Relaxed structures from a DFT study of S on C's site at the coherent twin boundary on (111) in C (Fd-3m)

They can include metastable forms and reference structures, such as a clean host or a free molecule. Learned potentials proposed many of the starting structures, and made any amorphous part.

A guest at one site (C431S), relaxed in r2SCAN:
432
Lattice="7.5515 -4.3599 0 0 8.7197 0 0 0 37.0507" pbc="T T T"
C 6.294 -2.181 1.483
C 2.53 -0.007 1.483
C 5.043 -0.004 1.498
C 1.266 2.181 1.483
C 3.792 2.181 1.482
C 6.301 2.175 1.498
C 0.006 4.355 1.498
C 2.525 4.356 1.497
C 5.041 4.357 1.498
C 1.265 6.526 1.482
C 3.784 6.534 1.498
C 0.003 8.713 1.484
C 5.042 -2.911 2.013
C 7.545 -2.903 1.972
C 3.786 -0.733 2.01
C 6.3 -0.731 2.013
C 5.043 1.45 2.011
C 2.542 1.46 1.98
C 1.266 3.631 2.012
C 3.784 3.631 2.011
C 6.298 3.628 2.012
C 0.006 5.808 2.011
C 2.525 5.807 2.011
C 1.265 7.968 1.981
C 0.006 1.45 3.509
C 2.556 1.449 3.506
C 1.282 7.962 3.507
C 3.788 -0.734 3.558
C 6.304 -0.732 3.561
C 5.042 1.448 3.56
C 1.266 3.636 3.559
C 3.781 3.631 3.561
C 6.295 3.626 3.559
C 0.005 5.81 3.561
C 2.526 5.809 3.56
C 5.044 5.806 3.562
C 1.314 0.696 3.854
C 2.532 -1.459 4.069
C 5.047 -1.461 4.079
C 3.788 0.717 4.069
C 6.298 0.723 4.078
C 0.018 2.905 4.077
C 2.521 2.91 4.072
C 5.035 2.901 4.079
C 7.55 2.902 4.072
C 1.264 5.089 4.079
C 3.781 5.083 4.078
C 6.303 5.072 4.078
S 1.021 0.863 5.521
C 2.529 -1.458 5.628
C 5.039 -1.456 5.629
C 7.547 -1.406 5.644
C 3.785 0.718 5.628
C 6.284 0.731 5.63
C 2.539 2.947 5.643
C 5.021 2.903 5.629
C 7.527 2.866 5.644
C 1.254 5.099 5.629
C 3.767 5.091 5.63
C 6.249 5.065 5.644
C 5.042 -0.002 6.141
C 3.773 2.18 6.15
C 6.269 2.162 6.145
C 2.52 4.389 6.145
C 3.78 6.533 6.141
C 6.295 -2.182 6.155
C 2.606 -0.053 6.175
C 7.534 0.041 6.15
C 1.288 2.365 6.24
C 7.405 4.24 6.242
C 4.99 4.353 6.151
C 1.257 6.541 6.15
C 3.772 -2.178 7.692
C 6.285 -2.176 7.696
C 2.522 -0.004 7.693
C 5.03 0.001 7.691
C 7.541 0.015 7.698
C 1.266 2.219 7.733
C 3.772 2.182 7.693
C 6.277 2.176 7.699
C 7.52 4.332 7.734
C 2.512 4.374 7.699
C 5.015 4.36 7.698
C 1.254 6.541 7.694
C 7.539 -2.9 8.218
C 3.775 -0.727 8.22
C 6.287 -0.721 8.212
C 2.518 1.46 8.213
C 5.027 1.451 8.213
C 7.541 1.459 8.216
C 3.765 3.638 8.216
C 6.265 3.626 8.24
C 1.25 3.66 8.239
C 2.515 5.82 8.213
C 5.026 5.815 8.212
C 1.252 7.988 8.213
C 7.543 -2.903 9.781
C 3.774 -0.726 9.782
C 6.287 -0.722 9.779
C 2.513 1.456 9.779
C 5.026 1.454 9.78
C 7.543 1.46 9.782
C 1.251 3.648 9.791
C 3.765 3.636 9.782
C 6.275 3.631 9.791
C 2.512 5.819 9.78
C 5.027 5.815 9.779
C 1.253 7.994 9.779
C 3.771 -2.177 10.298
C 6.286 -2.176 10.296
C 2.512 0.002 10.295
C 5.029 0.002 10.298
C 7.543 0.007 10.301
C 1.253 2.185 10.297
C 3.769 2.182 10.297
C 6.283 2.18 10.302
C 2.511 4.367 10.302
C 5.023 4.362 10.302
C 7.543 4.361 10.297
C 1.252 6.543 10.297
C 3.77 -2.178 11.836
C 6.287 -2.177 11.835
C 2.511 0.003 11.834
C 5.029 0.002 11.836
C 7.544 0.004 11.838
C 1.253 2.183 11.835
C 3.769 2.182 11.836
C 6.286 2.181 11.839
C 2.512 4.364 11.838
C 5.026 4.363 11.838
C 7.545 4.362 11.835
C 1.253 6.543 11.836
C 2.512 -1.451 12.349
C 5.029 -1.451 12.349
C 7.545 -1.45 12.349
C 1.253 0.729 12.348
C 3.77 0.729 12.349
C 2.511 2.91 12.349
C 7.545 2.909 12.349
C 6.287 5.089 12.349
C 6.286 0.729 12.352
C 5.028 2.909 12.35
C 1.253 5.09 12.35
C 3.77 5.09 12.352
C 6.288 -3.631 13.888
C 2.512 -1.451 13.888
C 5.029 -1.451 13.888
C 7.546 -1.451 13.888
C 1.254 0.729 13.888
C 3.77 0.729 13.888
C 6.287 0.729 13.89
C 2.512 2.909 13.888
C 5.029 2.909 13.889
C 7.546 2.909 13.888
C 1.253 5.089 13.889
C 3.771 5.089 13.89
C 5.03 -2.904 14.402
C 7.547 -2.904 14.401
C 1.254 -0.724 14.401
C 3.771 -0.725 14.401
C 6.288 -0.725 14.402
C 2.512 1.455 14.401
C 5.029 1.455 14.402
C 7.546 1.456 14.402
C 1.254 3.635 14.401
C 3.771 3.635 14.402
C 6.288 3.635 14.401
C 2.512 5.816 14.402
C 5.03 -2.905 15.941
C 7.548 -2.905 15.94
C 1.255 -0.725 15.94
C 3.772 -0.725 15.94
C 6.289 -0.725 15.941
C 2.513 1.455 15.94
C 5.03 1.455 15.941
C 7.547 1.455 15.941
C 1.254 3.635 15.94
C 3.772 3.635 15.941
C 6.289 3.635 15.94
C 2.513 5.815 15.941
C 7.548 -4.358 16.453
C 3.772 -2.178 16.453
C 6.289 -2.178 16.453
C 2.513 0.002 16.453
C 5.03 0.002 16.453
C 7.548 0.002 16.453
C 1.255 2.181 16.453
C 3.772 2.181 16.453
C 6.289 2.182 16.453
C 2.513 4.361 16.453
C 5.031 4.361 16.453
C 1.255 6.541 16.453
C 7.549 -4.359 17.992
C 3.773 -2.179 17.992
C 6.29 -2.179 17.992
C 2.514 0.001 17.992
C 5.031 0.001 17.992
C 7.549 0.001 17.992
C 1.256 2.181 17.992
C 3.773 2.181 17.992
C 6.29 2.181 17.992
C 2.514 4.361 17.992
C 5.031 4.361 17.992
C 1.256 6.541 17.992
C 6.29 -3.632 18.505
C 2.514 -1.452 18.505
C 5.032 -1.452 18.505
C 7.549 -1.452 18.505
C 1.256 0.728 18.505
C 3.773 0.728 18.505
C 6.29 0.728 18.505
C 2.514 2.908 18.505
C 5.032 2.908 18.505
C 7.549 2.908 18.505
C 1.256 5.088 18.505
C 3.773 5.088 18.505
C 6.291 -3.633 20.044
C 2.515 -1.453 20.044
C 5.032 -1.453 20.044
C 7.55 -1.453 20.044
C 1.257 0.727 20.044
C 3.774 0.727 20.044
C 6.291 0.727 20.044
C 2.515 2.907 20.044
C 5.032 2.907 20.044
C 7.55 2.907 20.044
C 1.257 5.087 20.044
C 3.774 5.087 20.044
C 5.033 -2.906 20.557
C 7.55 -2.906 20.557
C 1.257 -0.726 20.557
C 3.774 -0.726 20.557
C 6.291 -0.726 20.557
C 2.516 1.454 20.557
C 5.033 1.454 20.557
C 7.55 1.454 20.557
C 1.257 3.634 20.557
C 3.774 3.634 20.557
C 6.291 3.634 20.557
C 2.516 5.814 20.557
C 5.034 -2.907 22.096
C 7.551 -2.907 22.096
C 1.258 -0.727 22.096
C 3.775 -0.727 22.096
C 6.292 -0.727 22.096
C 2.516 1.453 22.096
C 5.034 1.453 22.096
C 7.551 1.453 22.096
C 1.258 3.633 22.096
C 3.775 3.633 22.096
C 6.292 3.633 22.096
C 2.516 5.813 22.096
C 3.775 -2.18 22.609
C 6.292 -2.18 22.609
C -0.001 0 22.609
C 2.517 0 22.609
C 5.034 0 22.609
C 1.258 2.18 22.609
C 3.775 2.18 22.609
C 6.292 2.18 22.609
C -0.001 4.36 22.609
C 2.517 4.36 22.609
C 5.034 4.36 22.609
C 1.258 6.54 22.609
C 3.776 -2.18 24.148
C 6.293 -2.18 24.148
C 0 -0.001 24.148
C 2.517 -0.001 24.148
C 5.035 -0.001 24.148
C 1.259 2.179 24.148
C 3.776 2.179 24.148
C 6.293 2.179 24.148
C 0 4.359 24.148
C 2.517 4.359 24.148
C 5.035 4.359 24.148
C 1.259 6.539 24.148
C 6.293 -3.634 24.661
C 2.518 -1.454 24.661
C 5.035 -1.454 24.661
C 1.259 0.726 24.661
C 3.776 0.726 24.661
C 6.293 0.726 24.661
C 0.001 2.906 24.661
C 2.518 2.906 24.661
C 5.035 2.906 24.661
C 1.259 5.086 24.661
C 3.776 5.086 24.661
C 0.001 7.266 24.661
C 6.294 -3.634 26.199
C 2.519 -1.454 26.199
C 5.036 -1.454 26.199
C 1.26 0.726 26.199
C 3.777 0.726 26.199
C 6.294 0.726 26.199
C 0.001 2.905 26.199
C 2.519 2.905 26.199
C 5.036 2.905 26.199
C 1.26 5.085 26.199
C 3.777 5.085 26.199
C 0.001 7.265 26.199
C 5.036 -2.908 26.715
C 1.26 -0.728 26.715
C 3.777 -0.728 26.715
C 6.295 -0.728 26.715
C 0.002 1.452 26.715
C 2.519 1.452 26.715
C 5.036 1.452 26.715
C 1.26 3.632 26.715
C 3.777 3.632 26.715
C 6.295 3.632 26.715
C 0.002 5.812 26.715
C 2.519 5.812 26.715
C 5.037 -2.908 28.278
C 1.261 -0.728 28.278
C 3.778 -0.728 28.278
C 6.296 -0.728 28.278
C 0.003 1.452 28.278
C 2.52 1.452 28.278
C 5.037 1.452 28.278
C 1.261 3.631 28.278
C 3.778 3.631 28.278
C 6.296 3.631 28.278
C 0.003 5.811 28.278
C 2.52 5.811 28.278
C 6.296 -3.635 28.795
C 2.52 -1.455 28.795
C 5.037 -1.455 28.795
C 1.261 0.725 28.795
C 3.779 0.725 28.795
C 6.296 0.725 28.795
C 0.003 2.905 28.795
C 2.52 2.905 28.795
C 5.037 2.905 28.795
C 1.261 5.085 28.795
C 3.779 5.085 28.795
C 0.003 7.265 28.795
C 6.297 -3.635 30.333
C 2.521 -1.456 30.333
C 5.038 -1.456 30.333
C 1.262 0.724 30.332
C 3.779 0.724 30.333
C 6.297 0.724 30.333
C 0.004 2.904 30.333
C 2.521 2.904 30.333
C 5.038 2.904 30.333
C 1.262 5.084 30.333
C 3.779 5.084 30.333
C 0.004 7.264 30.333
C 3.78 -2.182 30.846
C 6.297 -2.182 30.846
C 0.004 -0.002 30.846
C 2.521 -0.002 30.846
C 5.038 -0.002 30.846
C 1.263 2.177 30.846
C 3.78 2.177 30.846
C 6.297 2.177 30.846
C 0.004 4.357 30.846
C 2.521 4.357 30.846
C 5.038 4.357 30.846
C 1.263 6.537 30.846
C 3.78 -2.183 32.385
C 6.298 -2.183 32.385
C 0.005 -0.003 32.385
C 2.522 -0.003 32.385
C 5.039 -0.003 32.385
C 1.263 2.177 32.385
C 3.781 2.177 32.385
C 6.298 2.177 32.384
C 0.005 4.357 32.384
C 2.522 4.357 32.384
C 5.039 4.357 32.384
C 1.263 6.537 32.385
C 5.039 -2.909 32.898
C 1.264 -0.73 32.898
C 3.781 -0.729 32.897
C 6.298 -0.729 32.898
C 0.005 1.45 32.898
C 2.522 1.45 32.898
C 5.04 1.45 32.898
C 1.264 3.63 32.897
C 3.781 3.63 32.897
C 6.298 3.63 32.897
C 0.005 5.81 32.897
C 2.522 5.81 32.898
C 5.04 -2.91 34.437
C 1.264 -0.731 34.437
C 3.781 -0.73 34.436
C 6.298 -0.73 34.437
C 0.006 1.45 34.437
C 2.524 1.45 34.437
C 5.041 1.45 34.437
C 1.265 3.629 34.436
C 3.782 3.63 34.436
C 6.299 3.63 34.436
C 0.006 5.809 34.436
C 2.523 5.809 34.437
C 6.298 -3.637 34.95
C 5.039 -1.456 34.949
C 3.783 0.723 34.949
C 0.006 2.904 34.95
C 2.524 2.904 34.949
C 5.042 2.904 34.949
C 1.265 5.081 34.949
C 0.006 7.262 34.949
C 2.524 7.262 34.949
C 1.265 0.723 34.95
C 6.299 0.723 34.951
C 3.782 5.083 34.951
C 6.298 -3.637 36.489
C 5.039 -1.456 36.488
C 1.266 0.723 36.489
C 3.785 0.723 36.488
C 6.3 0.723 36.492
C 0.005 2.904 36.489
C 2.526 2.904 36.487
C 5.044 2.904 36.488
C 1.265 5.08 36.488
C 3.783 5.083 36.492
C 0.006 7.26 36.487
C 2.525 7.26 36.488
C 3.783 -2.185 37.005
C 6.294 -2.181 36.998
C 2.527 -0.006 36.998
C 5.042 -0.004 37.005
C 1.267 2.179 36.999
C 3.789 2.179 36.997
C 6.3 2.175 37.004
C 0.006 4.356 37.005
C 2.525 4.356 37.004
C 5.041 4.356 37.005
C 1.265 6.529 36.997
C 0.005 8.713 36.999

A guest at one site (C431S), relaxed in r2SCAN:
432
Lattice="7.5515 -4.3599 0 0 8.7197 0 0 0 37.0507" pbc="T T T"
C 3.786 -2.186 1.511
C 6.281 -2.133 1.502
C 2.565 -0.013 1.502
C 5.035 0 1.514
C 6.259 2.145 1.502
C 1.272 2.227 1.502
C 3.767 2.174 1.511
C 4.987 4.347 1.503
C 0.001 4.371 1.511
C 2.518 4.36 1.514
C 1.294 6.505 1.502
S 0.001 0 1.791
C 5.034 -2.906 2.032
C 3.803 -0.733 2.03
C 6.285 -0.7 2.03
C 5.016 1.432 2.03
C 2.518 1.453 2.032
C 3.749 3.627 2.03
C 1.268 3.659 2.03
C 0.001 5.812 2.032
C 2.536 5.792 2.03
C 1.429 -0.825 2.066
C 0 1.649 2.066
C 6.124 3.535 2.066
C 5.032 -2.905 3.578
C 1.301 -0.751 3.601
C 3.786 -0.732 3.584
C 6.293 -0.716 3.584
C 5.026 1.447 3.584
C 0 1.501 3.601
C 2.521 1.455 3.578
C 1.26 3.644 3.584
C 3.766 3.628 3.584
C 6.252 3.609 3.601
C 0.001 5.809 3.578
C 2.527 5.807 3.584
C 6.285 -3.629 4.087
C 2.547 -1.47 4.124
C 5.039 -1.452 4.095
C 1.267 0.731 4.087
C 3.775 0.722 4.095
C 6.29 0.729 4.095
C 0 2.94 4.124
C 2.513 2.908 4.095
C 5.006 2.89 4.124
C 1.263 5.089 4.095
C 3.777 5.082 4.095
C 0.001 7.257 4.087
C 6.291 -3.632 5.633
C 2.53 -1.461 5.65
C 5.037 -1.454 5.639
C 1.261 0.728 5.633
C 3.775 0.724 5.639
C 6.292 0.729 5.639
C 0 2.921 5.65
C 2.515 2.906 5.639
C 5.022 2.899 5.65
C 1.26 5.089 5.639
C 3.778 5.084 5.639
C 0.001 7.264 5.633
C 0.001 0 6.144
C 3.782 -2.184 6.16
C 6.294 -2.178 6.152
C 2.52 -0.002 6.152
C 5.035 0 6.152
C 1.258 2.182 6.152
C 3.77 2.176 6.16
C 6.291 2.179 6.152
C 0.001 4.366 6.16
C 2.518 4.36 6.152
C 5.033 4.358 6.152
C 1.262 6.539 6.152
C 3.78 -2.182 7.695
C 6.294 -2.18 7.691
C 0.001 0 7.687
C 2.518 0 7.691
C 5.035 0 7.691
C 1.259 2.18 7.691
C 3.773 2.178 7.695
C 6.293 2.18 7.691
C 0.001 4.364 7.695
C 2.518 4.36 7.691
C 5.035 4.359 7.691
C 1.259 6.54 7.691
C 5.036 -2.908 8.21
C 1.259 -0.727 8.206
C 3.777 -0.727 8.208
C 6.294 -0.726 8.208
C 0.001 1.453 8.206
C 2.516 1.452 8.21
C 5.034 1.453 8.208
C 1.259 3.634 8.208
C 3.776 3.632 8.208
C 6.293 3.633 8.206
C 0.001 5.815 8.21
C 2.519 5.813 8.208
C 5.036 -2.907 9.773
C 1.259 -0.727 9.771
C 3.776 -0.727 9.772
C 6.293 -0.727 9.772
C 0.001 1.453 9.771
C 2.517 1.453 9.773
C 5.035 1.453 9.772
C 1.259 3.633 9.772
C 3.776 3.633 9.772
C 6.294 3.633 9.771
C 0.001 5.814 9.773
C 2.518 5.813 9.772
C 3.776 -2.18 10.289
C 6.294 -2.18 10.288
C 0.001 0 10.288
C 2.517 0 10.288
C 5.035 0 10.289
C 1.259 2.18 10.288
C 3.776 2.18 10.289
C 6.293 2.18 10.288
C 0.001 4.36 10.289
C 2.518 4.36 10.289
C 5.035 4.359 10.288
C 1.259 6.54 10.288
C 3.776 -2.18 11.827
C 6.294 -2.18 11.827
C 0.001 0 11.826
C 2.518 0 11.827
C 5.035 0 11.827
C 1.259 2.18 11.827
C 3.776 2.18 11.827
C 6.293 2.18 11.827
C 0.001 4.36 11.827
C 2.518 4.36 11.827
C 5.035 4.359 11.827
C 1.259 6.54 11.827
C 6.294 -3.633 12.34
C 2.518 -1.454 12.34
C 5.035 -1.454 12.34
C 1.259 0.726 12.34
C 3.776 0.726 12.34
C 6.293 0.727 12.34
C 0.001 2.906 12.34
C 2.518 2.906 12.34
C 5.035 2.906 12.34
C 1.259 5.086 12.34
C 3.776 5.086 12.34
C 0.001 7.266 12.34
C 6.293 -3.633 13.879
C 2.518 -1.454 13.879
C 5.035 -1.454 13.879
C 1.259 0.726 13.879
C 3.776 0.726 13.879
C 6.293 0.726 13.879
C 0.001 2.906 13.879
C 2.518 2.906 13.879
C 5.035 2.906 13.879
C 1.259 5.086 13.879
C 3.776 5.086 13.879
C 0.001 7.266 13.879
C 5.035 -2.907 14.392
C 1.259 -0.727 14.392
C 3.776 -0.727 14.392
C 6.293 -0.727 14.392
C 0.001 1.453 14.392
C 2.518 1.453 14.392
C 5.035 1.453 14.392
C 1.259 3.633 14.392
C 3.776 3.633 14.392
C 6.293 3.633 14.392
C 0.001 5.813 14.392
C 2.518 5.813 14.392
C 5.035 -2.907 15.932
C 1.259 -0.727 15.932
C 3.776 -0.727 15.932
C 6.293 -0.727 15.932
C 0.001 1.453 15.932
C 2.518 1.453 15.932
C 5.035 1.453 15.932
C 1.259 3.633 15.932
C 3.776 3.633 15.932
C 6.293 3.633 15.932
C 0.001 5.813 15.932
C 2.518 5.813 15.932
C 3.776 -2.18 16.445
C 6.293 -2.18 16.445
C 0.001 0 16.445
C 2.518 0 16.445
C 5.035 0 16.445
C 1.259 2.18 16.445
C 3.776 2.18 16.445
C 6.293 2.18 16.445
C 0.001 4.36 16.445
C 2.518 4.36 16.445
C 5.035 4.36 16.445
C 1.259 6.54 16.445
C 3.776 -2.18 17.984
C 6.293 -2.18 17.984
C 0.001 0 17.984
C 2.518 0 17.984
C 5.035 0 17.984
C 1.259 2.18 17.984
C 3.776 2.18 17.984
C 6.293 2.18 17.984
C 0.001 4.36 17.984
C 2.518 4.36 17.984
C 5.035 4.36 17.984
C 1.259 6.54 17.984
C 6.293 -3.633 18.497
C 2.518 -1.453 18.497
C 5.035 -1.453 18.497
C 1.259 0.726 18.497
C 3.776 0.726 18.497
C 6.293 0.726 18.497
C 0.001 2.906 18.497
C 2.518 2.906 18.497
C 5.035 2.906 18.497
C 1.259 5.086 18.497
C 3.776 5.086 18.497
C 0.001 7.266 18.497
C 6.293 -3.633 20.037
C 2.518 -1.453 20.037
C 5.035 -1.453 20.037
C 1.259 0.726 20.037
C 3.776 0.726 20.037
C 6.293 0.726 20.037
C 0.001 2.906 20.037
C 2.518 2.906 20.037
C 5.035 2.906 20.037
C 1.259 5.086 20.037
C 3.776 5.086 20.037
C 0.001 7.266 20.037
C 5.035 -2.907 20.55
C 1.259 -0.727 20.55
C 3.776 -0.727 20.55
C 6.293 -0.727 20.55
C 0.001 1.453 20.55
C 2.518 1.453 20.55
C 5.035 1.453 20.55
C 1.259 3.633 20.55
C 3.776 3.633 20.55
C 6.293 3.633 20.55
C 0.001 5.813 20.55
C 2.518 5.813 20.55
C 5.035 -2.907 22.089
C 1.259 -0.727 22.089
C 3.776 -0.727 22.089
C 6.293 -0.727 22.089
C 0.001 1.453 22.089
C 2.518 1.453 22.089
C 5.035 1.453 22.089
C 1.259 3.633 22.089
C 3.776 3.633 22.089
C 6.293 3.633 22.089
C 0.001 5.813 22.089
C 2.518 5.813 22.089
C 3.776 -2.18 22.602
C 6.293 -2.18 22.602
C 0.001 0 22.602
C 2.518 0 22.602
C 5.035 0 22.602
C 1.259 2.18 22.602
C 3.776 2.18 22.602
C 6.293 2.18 22.602
C 0.001 4.36 22.602
C 2.518 4.36 22.602
C 5.035 4.36 22.602
C 1.259 6.54 22.602
C 3.776 -2.18 24.142
C 6.293 -2.18 24.142
C 0.001 0 24.142
C 2.518 0 24.142
C 5.035 0 24.142
C 1.259 2.18 24.142
C 3.776 2.18 24.142
C 6.293 2.18 24.142
C 0.001 4.36 24.142
C 2.518 4.36 24.142
C 5.035 4.36 24.142
C 1.259 6.54 24.142
C 6.293 -3.633 24.655
C 2.518 -1.453 24.655
C 5.035 -1.453 24.655
C 1.259 0.726 24.655
C 3.776 0.726 24.655
C 6.293 0.726 24.655
C 0.001 2.906 24.655
C 2.518 2.906 24.655
C 5.035 2.906 24.655
C 1.259 5.086 24.655
C 3.776 5.086 24.655
C 0.001 7.266 24.655
C 6.293 -3.633 26.193
C 2.518 -1.453 26.193
C 5.035 -1.453 26.193
C 1.259 0.726 26.193
C 3.776 0.726 26.193
C 6.293 0.726 26.193
C 0.001 2.906 26.193
C 2.518 2.906 26.193
C 5.035 2.906 26.193
C 1.259 5.086 26.193
C 3.776 5.086 26.193
C 0.001 7.266 26.193
C 5.035 -2.907 26.71
C 1.259 -0.727 26.71
C 3.776 -0.727 26.71
C 6.293 -0.727 26.71
C 0 1.453 26.71
C 2.518 1.453 26.71
C 5.035 1.453 26.71
C 1.259 3.633 26.71
C 3.776 3.633 26.71
C 6.293 3.633 26.71
C 0 5.813 26.71
C 2.518 5.813 26.71
C 5.035 -2.907 28.273
C 1.259 -0.727 28.273
C 3.776 -0.727 28.273
C 6.293 -0.727 28.273
C 0 1.453 28.273
C 2.518 1.453 28.273
C 5.035 1.453 28.273
C 1.259 3.633 28.273
C 3.776 3.633 28.273
C 6.294 3.633 28.273
C 0 5.813 28.273
C 2.518 5.813 28.273
C 6.293 -3.633 28.79
C 2.517 -1.453 28.789
C 5.035 -1.453 28.79
C 1.259 0.726 28.79
C 3.776 0.727 28.79
C 6.293 0.726 28.79
C 0.001 2.906 28.789
C 2.518 2.907 28.79
C 5.035 2.907 28.789
C 1.259 5.086 28.79
C 3.776 5.086 28.79
C 0 7.266 28.79
C 6.293 -3.633 30.329
C 2.517 -1.453 30.327
C 5.034 -1.453 30.328
C 1.259 0.727 30.329
C 3.777 0.727 30.328
C 6.293 0.726 30.328
C 0.001 2.906 30.327
C 2.518 2.907 30.328
C 5.035 2.907 30.327
C 1.259 5.086 30.328
C 3.776 5.087 30.328
C 0.001 7.266 30.329
C 3.775 -2.179 30.84
C 6.293 -2.18 30.841
C 0.001 0 30.842
C 2.518 0 30.841
C 5.035 0 30.842
C 1.259 2.18 30.841
C 3.777 2.18 30.84
C 6.293 2.179 30.841
C 0.001 4.358 30.84
C 2.518 4.36 30.842
C 5.034 4.36 30.841
C 1.259 6.539 30.841
C 3.775 -2.179 32.379
C 6.292 -2.179 32.381
C 0.001 0 32.383
C 2.519 0 32.381
C 5.035 0 32.382
C 1.26 2.18 32.381
C 3.778 2.181 32.379
C 6.293 2.179 32.381
C 0.001 4.358 32.379
C 2.518 4.36 32.382
C 5.034 4.36 32.381
C 1.259 6.538 32.381
C 5.031 -2.904 32.891
C 1.26 -0.728 32.894
C 3.776 -0.726 32.895
C 6.293 -0.727 32.895
C 0.001 1.455 32.894
C 2.522 1.456 32.891
C 5.035 1.453 32.895
C 1.259 3.633 32.895
C 3.776 3.634 32.895
C 6.292 3.632 32.894
C 0.001 5.808 32.891
C 2.517 5.813 32.895
C 5.029 -2.903 34.427
C 1.262 -0.728 34.433
C 3.777 -0.726 34.437
C 6.293 -0.727 34.437
C 0.001 1.457 34.433
C 2.524 1.457 34.427
C 5.035 1.453 34.437
C 1.26 3.633 34.437
C 3.776 3.633 34.437
C 6.29 3.631 34.433
C 0.001 5.806 34.427
C 2.518 5.813 34.437
C 6.281 -3.626 34.937
C 2.52 -1.455 34.95
C 5.034 -1.453 34.949
C 1.272 0.734 34.937
C 3.777 0.727 34.949
C 6.293 0.725 34.949
C 0.001 2.909 34.95
C 2.519 2.907 34.949
C 5.033 2.905 34.95
C 1.259 5.085 34.949
C 3.775 5.087 34.949
C 0.001 7.252 34.937
C 6.293 -3.633 36.471
C 2.522 -1.456 36.495
C 5.036 -1.453 36.494
C 1.259 0.727 36.471
C 3.775 0.725 36.494
C 6.293 0.728 36.494
C 0.001 2.911 36.495
C 2.516 2.906 36.494
C 5.031 2.904 36.495
C 1.26 5.088 36.494
C 3.777 5.085 36.494
C 0.001 7.266 36.472
C 0.001 0 36.848
C 3.782 -2.183 37.012
C 6.297 -2.173 37.007
C 2.521 -0.007 37.007
C 5.035 0 37.012
C 1.255 2.186 37.007
C 3.771 2.177 37.012
C 6.286 2.18 37.007
C 0.001 4.366 37.012
C 2.518 4.36 37.012
C 5.031 4.353 37.007
C 1.267 6.54 37.007
